Relaxed structures: amorphous SiO2/HfO2 with an oxide layer of 75% Cs and 25% Sm

Each slab has the added oxide between SiO2 below and HfO2 above. Learned potentials melted, quenched and relaxed it. DFT then relaxed only its middle, for up to 12 steps.

A slab (Cs6Hf24O102Si24Sm2), relaxed in r2SCAN:
158
Lattice="10.5 0 0 0 10.5 0 0 0 30" pbc="T T F"
O 7.487 4.775 5.24
O 4.785 4.361 5.349
O 6.222 2.207 5.512
O 2.153 3.563 5.709
O 9.976 4.324 5.673
O 9.567 6.902 5.705
Si 6.265 3.812 5.798
O 1.538 8.068 5.925
O 0.274 1.742 5.999
Si 8.825 5.439 6.003
O 9.984 9.557 6.094
O 6.051 10.086 6.072
O 8.296 1.01 6.166
Si 0.625 3.317 6.243
Si 3.409 4.463 6.232
O 2.889 5.972 6.254
O 4.306 8.141 6.329
Si 10.488 8.053 6.443
Si 6.728 1.001 6.496
Si 9.77 0.587 6.587
Si 2.859 7.511 6.694
Si 5.507 8.925 7.075
Cs 2.862 0.878 7.447
O 6.395 3.799 7.419
O 8.242 5.737 7.489
O 6.797 7.999 7.513
O 0.604 3.731 7.798
O 3.838 4.085 7.766
O 6.477 1.127 8.124
O 0.049 7.833 8.095
O 9.853 0.628 8.194
Si 7.15 6.618 8.306
O 2.609 7.785 8.277
Si 5.287 4.387 8.428
O 4.895 9.647 8.394
O 5.663 5.964 8.494
Si 5.802 0.283 9.338
Si 0.822 3.345 9.365
Si 1.345 7.956 9.394
O 1.092 9.646 9.541
Si 0.013 0.319 9.618
O 0.8 1.763 9.835
O 5.12 3.69 9.804
O 2.256 3.913 9.806
O 7.637 6.927 9.801
O 10.169 4.183 10.084
O 6.982 10.162 10.233
O 5.002 1.284 10.326
O 0.464 6.767 10.334
O 2.547 8.117 10.667
O 9.476 10.439 10.781
O 5.304 7.849 10.938
Si 0.056 5.396 11.104
Si 5.353 2.808 11.184
O 7.01 3.565 11.177
Si 2.836 4.482 11.226
O 3.692 5.828 11.161
Si 6.818 7.327 11.158
Si 8.06 9.967 11.437
Si 3.76 7.438 11.503
O 3.801 3.321 11.818
O 7.825 8.414 11.85
O 1.383 4.866 11.988
O 9.216 5.288 12.056
O 6.77 6.028 12.134
Cs 2.695 0.283 12.181
Si 7.677 4.658 12.155
O 5.713 2.103 12.67
O 7.993 0.276 12.817
O 3.69 7.835 13.042
O 7.491 3.987 13.64
Si 6.315 2.836 13.993
Si 8.02 0.328 14.457
Cs 1.558 6.58 14.716
O 7.097 1.648 14.792
Cs 5.756 6.692 14.844
O 5.229 3.602 14.864
O 9.461 0.462 15.163
O 7.379 9.502 15.177
Cs 4.604 10.204 15.633
Cs 9.214 3.588 16.078
Sm 9.011 9.283 16.727
O 9.974 7.301 16.786
O 3.124 1.762 16.867
Sm 4.344 3.649 16.911
O 3.333 5.83 16.933
O 6.144 2.405 17.392
O 8.028 8.062 18.505
O 8.486 0.126 18.617
O 5.239 5.196 18.649
O 1.124 5.3 18.624
O 1.547 7.815 18.587
O 4.908 7.783 18.631
O 1.17 0.024 18.681
O 4.894 0.165 18.72
Hf 2.981 1.194 18.702
O 8.613 2.622 18.742
O 8.366 5.472 18.721
Hf 3.133 6.564 18.713
Hf 10.147 6.727 18.66
Hf 6.755 1.459 18.902
O 1.403 2.539 19.1
Hf 6.629 6.717 19.138
Hf 10.183 1.451 19.345
O 3.988 2.801 19.325
Hf 8.409 4.073 20.232
O 10.06 8.161 20.155
Hf 1.434 9.14 20.204
Hf 4.827 9.257 20.22
Hf 8.289 9.271 20.248
O 6.63 2.909 20.311
Hf 4.993 4.125 20.308
Hf 1.208 4.182 20.264
O 3.099 5.219 20.541
O 3.167 8.083 20.466
O 6.585 8.099 20.603
O 3.053 0.126 20.656
O 6.673 0.138 20.676
O 10.077 2.912 20.734
O 10.092 5.428 20.706
O 10.042 0.113 20.789
O 6.685 5.433 20.766
O 1.359 4.237 22.383
O 4.861 4.234 22.381
O 8.356 4.235 22.38
O 1.363 9.486 22.387
O 4.856 9.485 22.381
O 8.358 9.484 22.384
O 1.358 1.514 22.579
O 4.856 1.513 22.58
O 8.358 1.511 22.577
O 1.359 6.765 22.578
O 4.859 6.762 22.575
O 8.359 6.763 22.578
Hf 3.107 0.399 22.869
Hf 6.606 0.4 22.866
Hf 10.108 0.401 22.868
Hf 3.108 5.65 22.864
Hf 6.608 5.65 22.864
Hf 10.108 5.652 22.865
Hf 1.358 2.987 23.968
Hf 4.858 2.987 23.968
Hf 8.357 2.988 23.965
Hf 1.36 8.236 23.97
Hf 4.859 8.237 23.966
Hf 8.359 8.237 23.969
O 3.109 4.282 24.339
O 6.608 4.284 24.342
O 10.105 4.284 24.339
O 3.111 9.532 24.345
O 6.606 9.533 24.34
O 10.107 9.533 24.343
O 3.106 1.84 24.394
O 6.608 1.842 24.39
O 10.107 1.842 24.392
O 3.11 7.089 24.39
O 6.609 7.091 24.39
O 10.109 7.091 24.392

A slab (Cs6Hf24O102Si24Sm2), relaxed in r2SCAN:
158
Lattice="10.5 0 0 0 10.5 0 0 0 30" pbc="T T F"
O 8.751 1.072 5.152
O 0.899 1.515 5.269
O 9.747 3.645 5.36
O 7.981 8.925 5.43
O 6.188 0.344 5.63
O 9.071 6.394 5.636
O 3.649 1.097 5.684
Si 9.928 2.061 5.74
Si 7.746 10.481 5.87
O 7.373 4.471 6.009
Si 8.949 4.845 6.141
Si 2.13 1.106 6.268
Si 8.864 7.868 6.311
O 10.311 8.581 6.39
Si 5.07 1.144 6.482
O 5.533 2.681 6.649
O 1.906 10.106 6.844
Si 6.373 3.944 7.159
O 9.815 1.931 7.369
O 2.064 2.247 7.401
O 8.029 0.079 7.475
O 5.334 5.141 7.5
Si 0.784 9.171 7.527
O 9.45 4.824 7.698
O 8.181 7.773 7.796
O 4.922 0.519 7.983
O 1.421 7.861 8.213
Si 9.256 0.728 8.308
O 7.304 3.575 8.453
O 10.433 10.126 8.54
O 3.167 4.187 8.649
Si 4.35 5.271 8.769
O 3.718 6.763 8.848
Si 2.384 2.801 8.864
Si 8.489 4.583 9.007
Si 7.525 7.512 9.23
O 5.968 7.951 9.386
Si 4.769 1.068 9.509
O 7.776 5.947 9.483
Si 2.455 7.548 9.459
O 3.239 1.631 9.631
O 8.662 1.204 9.715
O 1.08 3.01 9.744
O 5.151 5.009 10.12
O 5.634 2.216 10.235
O 3.366 8.712 10.171
O 9.341 4.082 10.291
O 8.329 8.437 10.276
Si 4.996 8.731 10.45
O 5.22 10.311 10.387
O 1.486 6.931 10.604
Si 0.132 3.371 10.98
Si 8.681 1.357 11.324
O 10.127 1.989 11.693
Si 5.208 5.202 11.72
Si 8.797 8.861 11.74
O 10.389 8.7 11.841
Si 5.902 2.273 11.873
O 7.555 2.316 11.939
O 6.635 5.984 12.022
O 5.468 8.348 11.951
O 8.52 10.425 12.047
O 0.95 4.1 12.146
Si 0.992 7.503 12.059
O 5.423 3.742 12.386
O 3.995 5.946 12.387
Cs 2.589 0.421 12.483
Si 6.464 7.375 12.837
O 5.257 1.254 12.871
O 0.155 6.381 12.878
O 2.13 8.126 12.948
O 7.961 8.081 12.89
Si 0.753 4.999 13.508
Sm 3.532 7.066 14.313
O 5.91 7.16 14.299
O 2.036 5.175 14.439
O 10.083 4.367 14.455
Cs 7.25 4.205 14.714
O 3.673 9.327 14.941
Cs 6.39 10.227 14.904
Cs 0.065 9.623 14.994
Cs 3.882 3.151 15.435
Hf 0.038 3.877 16.343
O 2.008 7.439 16.426
O 1.379 2.575 16.556
O 9.09 2.684 16.67
Hf 3.262 9.034 16.768
O 4.901 7.75 16.936
O 1.778 10.382 16.947
Cs 8.198 7.388 17.013
O 6.493 2.353 17.363
O 0.023 5.219 17.884
O 3.29 5.45 18.137
Hf 1.543 1.355 18.202
Hf 1.531 6.713 18.243
O 4.115 10.288 18.2
O 10.031 0.569 18.329
Hf 8.299 1.721 18.257
O 6.49 5.6 18.259
O 6.934 0.127 18.354
O 3.374 2.261 18.366
Hf 5.223 1.522 18.626
Hf 4.838 6.715 18.59
O 0.347 8.197 18.726
O 2.992 7.927 18.987
O 8.479 3.292 19.44
O 0.965 2.972 19.508
Sm 3.227 4.003 19.839
O 8.512 8.474 19.762
Hf 10.139 9.671 19.839
O 5.457 3.058 19.881
Hf 10.226 4.489 19.926
Hf 6.823 4.567 19.915
O 5.349 8.321 19.861
Hf 3.606 9.521 19.983
Hf 6.952 9.546 20.035
O 1.696 0.077 20.089
O 1.396 5.671 20.269
O 8.515 0.515 20.438
O 5.12 0.414 20.46
O 5.051 5.639 20.45
O 8.569 5.616 20.46
O 3.316 4.5 22.068
O 6.818 4.501 22.066
O 10.324 4.507 22.071
O 3.318 9.752 22.064
O 6.822 9.75 22.064
O 10.317 9.757 22.066
O 3.319 1.778 22.261
O 6.821 1.777 22.26
O 10.32 1.785 22.257
O 3.319 7.027 22.263
O 6.821 7.027 22.261
O 10.321 7.033 22.26
Hf 1.567 0.666 22.546
Hf 5.069 0.664 22.548
Hf 8.571 0.665 22.55
Hf 1.569 5.914 22.555
Hf 5.069 5.913 22.552
Hf 8.572 5.916 22.55
Hf 6.82 3.249 23.65
Hf 3.32 8.5 23.648
Hf 6.821 8.5 23.649
Hf 3.319 3.249 23.652
Hf 10.321 3.25 23.652
Hf 10.321 8.503 23.65
O 1.57 4.544 24.031
O 5.068 4.542 24.024
O 8.567 4.543 24.022
O 1.568 9.795 24.019
O 5.069 9.793 24.021
O 8.568 9.793 24.025
O 1.568 2.101 24.075
O 5.07 2.101 24.074
O 8.572 2.101 24.078
O 1.57 7.354 24.078
O 5.07 7.352 24.075
O 8.571 7.352 24.077

A slab (Cs6Hf24O102Si24Sm2), relaxed in r2SCAN:
158
Lattice="10.5 0 0 0 10.5 0 0 0 31" pbc="T T F"
O 8.5 3.417 5.247
O 6.526 1.433 5.765
Si 7.221 2.867 6.167
O 3.839 0.305 6.335
O 5.876 3.805 6.379
Si 9.366 3.855 6.636
Si 5.399 0.698 6.732
O 9.153 5.465 6.789
O 0.466 3.497 6.856
O 6.089 9.77 6.999
O 1.533 9.385 7.186
Si 2.679 0.043 7.483
O 8.234 2.994 7.519
O 3.312 3.668 7.48
O 7.688 7.738 7.577
O 1.906 1.447 7.715
Si 4.943 3.433 7.69
Si 1.785 3.06 7.782
O 5.182 1.82 7.922
Si 8.811 6.591 7.91
O 10.291 7.312 8.102
Si 6.584 8.789 8.167
Si 1.046 8.331 8.365
O 2.461 7.602 8.808
O 5.242 8.067 8.789
O 3.459 9.999 8.829
O 5.672 4.279 8.87
O 8.081 5.749 9.107
O 7.314 9.8 9.216
O 1.367 3.552 9.278
Si 3.756 8.474 9.361
O 0.505 9.265 9.579
Si 6.755 5.08 9.826
O 5.918 6.228 10.634
Si 1.685 3.727 10.829
Si 7.445 9.911 10.803
O 4.01 8.136 10.934
O 3.292 3.476 10.976
O 7.383 4.148 10.995
Si 10.424 8.991 11.087
O 1.215 5.227 11.176
O 8.979 9.669 11.17
O 10.278 7.382 11.279
O 6.932 0.813 11.358
Si 5.463 7.564 11.433
O 6.641 8.649 11.427
O 0.975 2.756 11.934
Si 0.217 6.061 12.131
O 5.495 2.729 12.422
Si 4.057 3.401 12.384
O 9.308 5.269 12.427
O 0.663 9.578 12.41
O 4.538 0.257 12.509
Si 5.832 1.098 12.549
Si 7.984 4.318 12.488
O 4.219 4.942 12.873
O 5.364 7.199 13.026
O 8.366 2.935 13.188
Si 1.422 2.565 13.501
O 3.046 2.891 13.548
O 6.886 5.102 13.483
O 0.979 6.446 13.466
O 9.248 0.483 13.641
Si 5.388 5.718 13.688
Si 0.226 10.332 13.827
Cs 8.525 7.768 13.913
O 1.31 1.046 13.973
O 6.711 1.018 13.951
Si 8.227 1.641 14.207
Cs 3.375 9.144 14.32
O 0.83 3.574 14.577
Sm 2.272 5.301 14.799
O 0.345 9.434 15.124
O 4.801 5.736 15.176
O 8.424 1.964 15.73
O 2.431 6.951 16.179
Cs 5.256 2.562 16.431
Cs 8.482 4.735 16.401
O 9.384 7.337 16.541
Cs 7.518 9.591 16.627
Cs 0.93 1.868 17.025
Sm 0.728 8.134 17.096
Hf 4.188 6.321 17.23
O 4.746 8.267 17.17
O 2.599 9.886 17.42
O 2.726 4.878 17.589
O 5.792 5.217 17.745
Si 4.029 9.508 17.959
O 5.16 0.217 18.069
O 3.996 6.456 19.3
O 0.244 9.094 19.345
O 0.583 6.337 19.355
O 0.602 3.754 19.546
O 7.729 3.775 19.519
O 7.661 0.972 19.562
Hf 2.355 5.065 19.56
O 7.744 6.23 19.614
O 7.589 8.963 19.621
O 4.191 9.125 19.59
O 4.175 3.826 19.651
Hf 5.955 5.076 19.727
Hf 5.981 10.281 19.902
Hf 9.446 5.177 20.013
Hf 9.237 10.16 20.017
O 2.415 1.494 20.676
O 9.676 1.345 20.988
Hf 7.641 2.497 21.013
Hf 0.723 7.779 21.009
O 5.672 1.359 21.05
Hf 0.802 2.529 21.137
Hf 4.031 2.561 21.147
O 2.342 6.509 21.14
Hf 7.556 7.582 21.135
Hf 3.983 7.736 21.07
O 5.768 6.564 21.167
O 9.474 6.6 21.402
O 6.007 3.817 21.532
O 9.353 3.841 21.574
O 2.374 3.903 21.582
O 2.328 8.97 21.597
O 5.894 9.067 21.581
O 9.334 9.09 21.617
O 0.635 2.666 23.227
O 4.132 2.658 23.229
O 7.629 2.662 23.232
O 0.633 7.915 23.228
O 4.134 7.91 23.22
O 7.633 7.913 23.224
O 0.632 5.192 23.425
O 4.133 5.184 23.416
O 7.635 5.188 23.419
O 0.635 10.442 23.414
O 4.135 10.437 23.422
O 7.635 10.441 23.417
Hf 2.38 4.073 23.711
Hf 5.883 4.069 23.71
Hf 9.384 4.076 23.712
Hf 2.384 9.324 23.706
Hf 5.885 9.323 23.706
Hf 9.385 9.325 23.707
Hf 0.635 1.409 24.809
Hf 4.134 1.407 24.813
Hf 7.635 1.407 24.812
Hf 0.634 6.662 24.813
Hf 4.135 6.657 24.804
Hf 7.634 6.66 24.807
O 2.382 0.259 25.235
O 5.887 0.26 25.234
O 9.385 0.259 25.235
O 2.38 2.701 25.185
O 5.879 2.702 25.189
O 9.386 2.701 25.183
O 2.386 5.511 25.236
O 5.884 5.511 25.23
O 9.382 5.512 25.241
O 2.386 7.952 25.179
O 5.883 7.952 25.178
O 9.383 7.954 25.18

A slab (Cs6Hf24O102Si24Sm2), relaxed in r2SCAN:
158
Lattice="10.5 0 0 0 10.5 0 0 0 30" pbc="T T F"
O 1.021 2.878 5.187
O 8.848 3.365 5.167
O 9.662 0.844 5.318
O 8.934 8.699 5.314
O 3.728 3.622 5.353
O 1.872 5.429 5.374
O 8.555 5.945 5.397
O 6.349 4.383 5.649
O 5.6 1.878 5.655
Si 10.038 2.383 5.707
Si 2.183 3.877 5.782
Si 7.954 4.515 5.913
O 3.03 7.819 6.001
Si 8.817 10.15 6.049
Si 5.149 3.364 6.101
Si 9.135 7.288 6.116
O 4.617 9.996 6.17
O 7.244 10.468 6.166
Si 1.817 6.752 6.329
O 0.26 7.228 6.294
Si 5.798 0.552 6.546
Si 4.233 8.568 6.836
O 5.679 7.827 7.031
O 10.024 2.492 7.335
O 2.139 3.711 7.403
O 8.171 4.303 7.529
O 8.223 7.359 7.475
O 9.385 9.998 7.551
O 4.959 3.397 7.728
O 2.187 6.271 7.84
O 5.723 0.973 8.128
Si 6.803 7.678 8.2
Si 9.48 3.697 8.277
O 1.15 9.013 8.348
O 0.044 4.913 8.379
Si 1.66 4.864 8.436
O 3.749 8.803 8.35
Si 10.202 9.527 8.832
Si 5.304 2.331 8.896
O 6.399 6.321 9.004
Si 2.458 8.735 9.306
O 6.913 8.895 9.271
O 6.625 2.716 9.692
O 0.041 0.344 9.755
O 9.101 3.363 9.797
O 9.382 8.515 9.842
O 4.098 2.24 9.92
O 2.417 4.833 9.871
O 2.577 7.432 10.265
O 2.448 9.946 10.377
Si 6.326 6.09 10.593
Si 7.914 8.692 10.589
Si 7.722 3.325 10.663
Si 3.062 5.988 10.838
Si 1.229 0.42 10.892
O 1.819 1.915 10.993
O 4.723 6.053 10.98
O 7.115 4.785 11.116
O 7.219 7.316 11.257
Si 3.4 2.14 11.4
O 7.908 9.784 11.739
O 8.014 2.491 11.969
O 3.489 3.602 12.145
Cs 4.819 9.111 12.11
O 2.39 5.845 12.317
O 0.593 10.492 12.289
O 4.058 1.09 12.357
Sm 9.207 0.887 12.806
Si 2.637 4.471 13.23
O 1.252 3.719 13.657
Cs 5.841 2.683 13.957
Cs 9.004 5.699 13.976
O 9.597 2.37 14.474
O 3.527 4.842 14.495
Si 0.51 2.991 14.975
Cs 2.854 8.106 15.203
O 1.37 1.717 15.541
O 0.314 7.127 15.795
O 0.39 4.151 16.113
O 6.334 4.28 16.305
Sm 4.03 4.615 16.641
O 8.208 6.234 17.043
Cs 9.03 9.226 16.963
Si 6.729 5.562 17.233
Hf 0.514 5.93 17.224
O 5.328 6.398 17.227
O 3.075 10.135 17.325
Hf 1.888 1.178 17.366
O 3.131 2.698 17.571
O 2.491 6.038 17.622
Cs 8.403 2.617 17.718
O 0.247 1.127 18.503
O 10.431 7.429 18.721
O 7.018 5.03 18.792
O 10.092 4.829 18.884
O 5.106 1.139 19.088
O 5.02 8.192 19.133
O 4.412 4.557 19.184
O 7.758 8.089 19.162
Hf 3.91 9.872 19.21
Hf 8.59 6.36 19.335
Hf 3.635 6.599 19.377
Hf 3.666 2.67 19.553
O 2.537 0.838 19.714
O 2.521 8.435 19.676
O 1.897 3.138 20.301
O 1.95 6.094 20.432
Hf 0.65 1.228 20.489
O 7.191 2.916 20.489
Hf 0.758 7.949 20.491
Hf 0.561 4.578 20.626
Hf 6.093 4.618 20.622
Hf 6.424 8.263 20.649
Hf 6.309 1.158 20.768
O 7.386 10.054 20.772
O 7.291 6.291 20.943
O 0.023 9.836 20.922
O 10.012 2.809 21.095
O 4.724 6.36 21.074
O 9.933 6.386 21.086
O 4.793 9.915 21.116
O 4.766 2.861 21.198
O 0.7 1.119 22.749
O 5.953 1.122 22.769
O 0.7 4.614 22.753
O 5.95 4.62 22.768
O 0.701 8.12 22.751
O 5.953 8.116 22.767
O 8.671 4.617 22.946
O 8.672 8.115 22.943
O 3.424 1.118 22.956
O 8.671 1.115 22.953
O 3.426 4.614 22.959
O 3.427 8.119 22.958
Hf 9.789 2.866 23.231
Hf 9.791 6.366 23.231
Hf 9.789 9.866 23.23
Hf 4.543 2.866 23.254
Hf 4.543 6.367 23.251
Hf 4.541 9.869 23.25
Hf 1.948 1.116 24.339
Hf 1.952 4.613 24.341
Hf 7.208 4.615 24.348
Hf 1.952 8.117 24.338
Hf 7.209 8.113 24.346
Hf 7.207 1.114 24.35
O 0.658 2.865 24.706
O 5.913 2.87 24.727
O 0.659 6.367 24.705
O 5.912 6.367 24.727
O 0.656 9.871 24.704
O 5.912 9.869 24.722
O 3.1 2.863 24.775
O 8.356 2.867 24.764
O 3.098 6.366 24.768
O 8.357 6.366 24.762
O 3.097 9.866 24.771
O 8.355 9.86 24.764

A slab (Cs6Hf24O102Si24Sm2), relaxed in r2SCAN:
158
Lattice="10.5 0 0 0 10.5 0 0 0 30" pbc="T T F"
O 0.058 4.29 5.078
O 0.013 8.662 5.07
O 8.322 10.027 5.149
O 9.067 2.102 5.186
O 1.52 6.485 5.32
O 8.272 7.332 5.343
O 2.605 4.09 5.443
O 2.578 8.879 5.409
O 6.614 1.457 5.467
O 8.034 4.657 5.54
Si 9.26 3.594 5.747
Si 9.034 8.709 5.719
Si 8.101 0.973 5.822
Si 1.323 4.971 5.817
Si 1.286 8.006 5.798
O 4.821 10.1 5.833
O 4.25 2.17 5.927
O 4.728 7.453 5.964
Si 5.319 1.043 6.323
O 4.949 4.838 6.265
Si 8.076 6.075 6.347
Si 3.943 8.838 6.26
Si 3.852 3.66 6.355
Si 5.199 6.271 6.97
O 6.773 6.34 7.231
O 9.126 8.83 7.344
O 8.233 0.871 7.445
O 9.481 3.463 7.364
O 1.112 4.947 7.445
O 9.29 6.03 7.428
O 1.049 8.034 7.41
O 3.565 8.89 7.839
O 5.707 0.946 7.913
O 3.523 3.583 7.915
Si 10.117 4.784 8.068
Si 10.39 8.672 8.346
O 4.507 6.543 8.417
Si 7.152 0.854 8.664
O 1.491 1.993 8.692
Si 3.895 7.893 9.04
O 0.32 10.117 8.951
Si 2.587 3.165 9.167
O 9.981 4.62 9.641
O 10.179 7.663 9.561
O 7.497 10.002 9.601
O 7.272 2.075 9.714
Si 1.049 0.803 9.766
O 5.1 8.52 9.888
O 1.964 4.474 9.973
O 2.722 7.513 10.049
O 3.632 2.544 10.239
O 2.406 0.293 10.492
Si 0.585 4.794 10.829
O 0.077 1.353 10.944
Cs 5.274 5.09 10.95
O 4.898 0.373 11.12
Si 10.311 7.748 11.169
Si 7.799 9.702 11.196
Si 3.52 1.271 11.263
Si 5.036 9.292 11.291
Si 7.384 2.166 11.368
O 0.006 6.163 11.555
O 9.022 8.676 11.565
O 8.713 3.043 11.717
Si 2.623 7.613 11.697
O 1.158 8.395 11.797
O 7.871 0.648 11.899
O 6.502 8.969 11.93
O 0.605 3.708 12.026
O 6.14 2.763 12.092
Si 10.128 2.377 12.156
O 3.824 8.681 12.189
O 2.812 6.265 12.454
O 3.183 1.617 12.748
O 10.132 1.817 13.642
Cs 1.625 10.089 14.049
Cs 2.747 4.006 14.192
Cs 5.664 1.305 14.381
Cs 9.357 5.326 14.537
Cs 5.768 7.971 14.817
O 10.088 8.079 14.821
Sm 9.481 1.75 15.864
O 7.518 3.116 15.851
O 0.675 3.218 16.23
O 7.863 10.132 16.22
Hf 9.439 8.7 16.422
O 0.152 10.41 16.523
O 7.894 7.242 16.562
Hf 6.873 3.3 17.637
O 3.053 1.896 17.656
O 5.707 1.473 17.767
O 5.571 4.93 17.764
Hf 1.617 3.359 17.901
O 0.253 8.025 18.027
O 5.925 8.633 17.958
Hf 6.998 10.384 18.023
O 8.255 1.797 18.071
O 2.912 5.101 18.051
Hf 6.873 6.594 18.105
Sm 1.68 10.196 18.204
O 8.069 4.809 18.263
O 0.429 4.896 18.622
O 3.011 8.202 18.562
O 0.592 1.845 18.759
Hf 1.735 6.6 18.839
O 8.79 9.963 18.919
Hf 4.251 1.769 19.229
O 8.344 7.023 19.378
Hf 4.351 4.954 19.618
O 5.341 6.721 19.643
O 3.463 0.087 19.716
Hf 9.387 1.5 19.68
Hf 9.33 5.147 19.816
Hf 4.669 8.687 19.772
O 5.702 3.244 19.907
Hf 9.73 8.451 19.903
O 6.125 10.199 20.037
O 2.937 3.198 20.1
O 0.766 9.755 20.212
O 8.648 3.245 20.388
O 0.308 6.772 20.375
O 2.759 6.048 20.512
O 8.463 0.72 21.287
O 0.45 1.417 21.422
O 0.246 4.535 21.531
O 3.452 8.824 21.465
O 8.475 5.639 21.615
O 5.058 4.853 21.731
O 8.647 8.47 21.671
O 5.963 8.227 21.813
Hf 1.566 3.022 21.977
Hf 6.55 3.335 21.998
Hf 1.852 10.177 22.012
Hf 6.992 10.073 22.08
O 5.855 1.413 22.153
Hf 1.458 6.284 22.234
O 1 8.252 22.349
O 2.879 1.573 22.504
Hf 7.13 6.756 22.76
Hf 9.55 1.258 22.923
O 8.183 2.753 23.044
O 2.494 4.479 22.983
Hf 9.338 4.566 23.14
Hf 4.338 8.393 23.215
O 7.06 4.829 23.446
O 3.041 6.806 23.441
Hf 9.722 8.537 23.381
Hf 4.348 5.066 23.546
O 0.37 10.308 23.533
Hf 4.465 1.163 23.586
O 0.146 2.946 23.566
O 10.421 6.226 23.626
O 8.372 10.214 23.588
O 3.143 9.955 23.745
O 5.656 9.974 23.706
O 5.426 6.779 23.979
O 4.795 3.113 24.061
O 8.189 7.514 24.153

A slab (Cs6Hf24O102Si24Sm2), relaxed in r2SCAN:
158
Lattice="10.5 0 0 0 10.5 0 0 0 30" pbc="T T F"
O 4.976 3.59 5.182
O 7.311 4.863 5.234
O 5.118 6.359 5.242
O 6.064 8.851 5.294
O 5.819 0.955 5.383
O 8.28 0.032 5.515
O 8.697 2.614 5.488
O 0.345 1.408 5.561
O 3.318 1.573 5.661
Si 5.746 4.946 5.699
Si 4.845 2.131 5.934
O 3.46 8.271 5.897
Si 6.719 10.214 5.919
Si 8.514 4.124 6.046
O 9.864 5.05 5.992
Si 5.002 7.804 5.972
Si 9.296 1.217 6.064
Si 1.825 1.175 6.239
O 1.703 10.051 6.244
O 1.164 7.209 6.449
Si 2.095 8.552 6.724
Si 0.31 5.913 7.023
O 5.679 4.941 7.331
O 5.481 2.404 7.444
O 1.847 2.175 7.527
O 7.958 3.794 7.543
O 5.318 7.782 7.572
O 6.62 9.999 7.557
O 9.252 0.925 7.694
O 1.253 4.799 7.756
Si 6.4 3.652 8.015
O 9.771 6.56 8.049
O 2.117 8.838 8.323
Si 1.799 3.466 8.505
Si 5.643 9.071 8.505
O 8.858 8.914 8.723
O 4.357 10.012 8.823
Si 8.922 0.039 8.997
O 3.195 3.964 9.225
Si 9.495 7.498 9.311
Si 2.908 9.639 9.511
O 6.443 3.772 9.585
O 7.676 0.778 9.771
O 0.94 2.84 9.769
O 10.167 0.167 10.044
O 6.124 8.598 9.964
O 2.485 0.637 10.05
O 8.341 6.746 10.149
O 0.372 7.435 10.185
O 2.661 8.532 10.676
Si 1.769 1.876 10.821
Si 3.262 4.393 10.809
O 2.443 5.799 11.031
Si 1.705 7.304 11.13
Si 6.284 3.915 11.158
Si 7.386 1.036 11.365
O 4.777 4.503 11.407
O 2.673 3.04 11.581
Si 5.935 8.778 11.622
Si 10.094 0.283 11.664
O 6.536 2.4 11.704
Si 7.951 6.495 11.688
O 7.353 4.956 11.822
O 6.704 10.216 11.92
O 0.897 1.208 12.029
O 8.843 1.236 12.072
O 6.887 7.559 12.208
O 9.963 9.316 12.261
O 4.585 8.742 12.373
O 9.277 6.658 12.604
O 1.21 7.455 12.68
Si 10.189 7.952 13.174
Cs 10.218 3.732 13.556
Cs 4.735 0.842 13.875
Cs 4.707 6.293 14.42
O 9.879 8.248 14.674
O 7.261 0.748 15.064
Cs 8.31 6.001 15.742
Cs 2.339 8.932 15.896
Cs 2.435 2.862 15.977
Sm 7.959 9.492 16.086
O 6.128 4.007 16.178
O 6.143 7.87 16.19
Sm 7.901 2.417 16.317
O 9.979 3.806 16.427
O 9.658 0.63 16.467
O 4.111 0.677 16.478
O 1.636 6.72 17.926
O 4.242 5.922 18.035
O 6.603 9.765 17.979
O 6.454 2.16 18.058
Hf 5.52 4.219 18.059
O 6.804 5.904 18.054
Hf 5.548 7.638 18.057
Hf 4.961 0.649 18.159
O 3.977 2.731 18.224
O 9.154 9.136 18.168
Hf 10.239 0.576 18.323
O 4.077 9.144 18.251
O 8.984 2.356 18.377
Hf 10.291 3.971 18.422
O 9.513 5.925 18.386
O 1.11 2.065 18.567
O 1.19 9.624 18.592
Hf 0.129 7.699 18.807
O 1.522 4.38 19.401
Hf 2.776 6.026 19.577
Hf 2.722 2.689 19.743
Hf 7.93 5.902 19.745
O 6.718 7.713 19.75
O 6.68 4.115 19.783
Hf 2.791 9.211 19.799
Hf 7.727 9.468 19.758
Hf 7.597 2.3 19.857
O 3.572 0.685 19.961
O 9.206 0.55 20.155
O 6.547 0.609 20.154
O 9.198 4.133 20.22
O 4.014 7.596 20.235
O 3.905 4.281 20.262
O 1.468 7.618 20.267
O 9.186 7.641 20.296
O 2.776 2.41 21.89
O 8.027 2.405 21.889
O 2.779 5.902 21.884
O 8.026 5.907 21.884
O 2.776 9.419 21.882
O 8.025 9.418 21.881
O 0.052 2.408 22.088
O 5.302 2.404 22.078
O 0.049 5.905 22.082
O 5.3 5.901 22.085
O 0.05 9.409 22.078
O 5.299 9.404 22.082
Hf 4.183 0.655 22.37
Hf 9.433 0.658 22.373
Hf 4.184 4.151 22.375
Hf 9.435 4.154 22.376
Hf 4.189 7.653 22.372
Hf 9.437 7.658 22.369
Hf 1.52 2.406 23.476
Hf 6.767 2.402 23.471
Hf 1.521 5.905 23.467
Hf 6.772 5.901 23.47
Hf 1.52 9.409 23.466
Hf 6.772 9.406 23.467
O 2.81 0.658 23.844
O 8.059 0.654 23.846
O 2.812 4.156 23.848
O 8.059 4.157 23.844
O 2.813 7.658 23.837
O 8.064 7.659 23.838
O 0.368 0.655 23.899
O 5.616 0.655 23.896
O 0.371 4.159 23.902
O 5.619 4.15 23.9
O 0.374 7.657 23.89
O 5.625 7.653 23.896
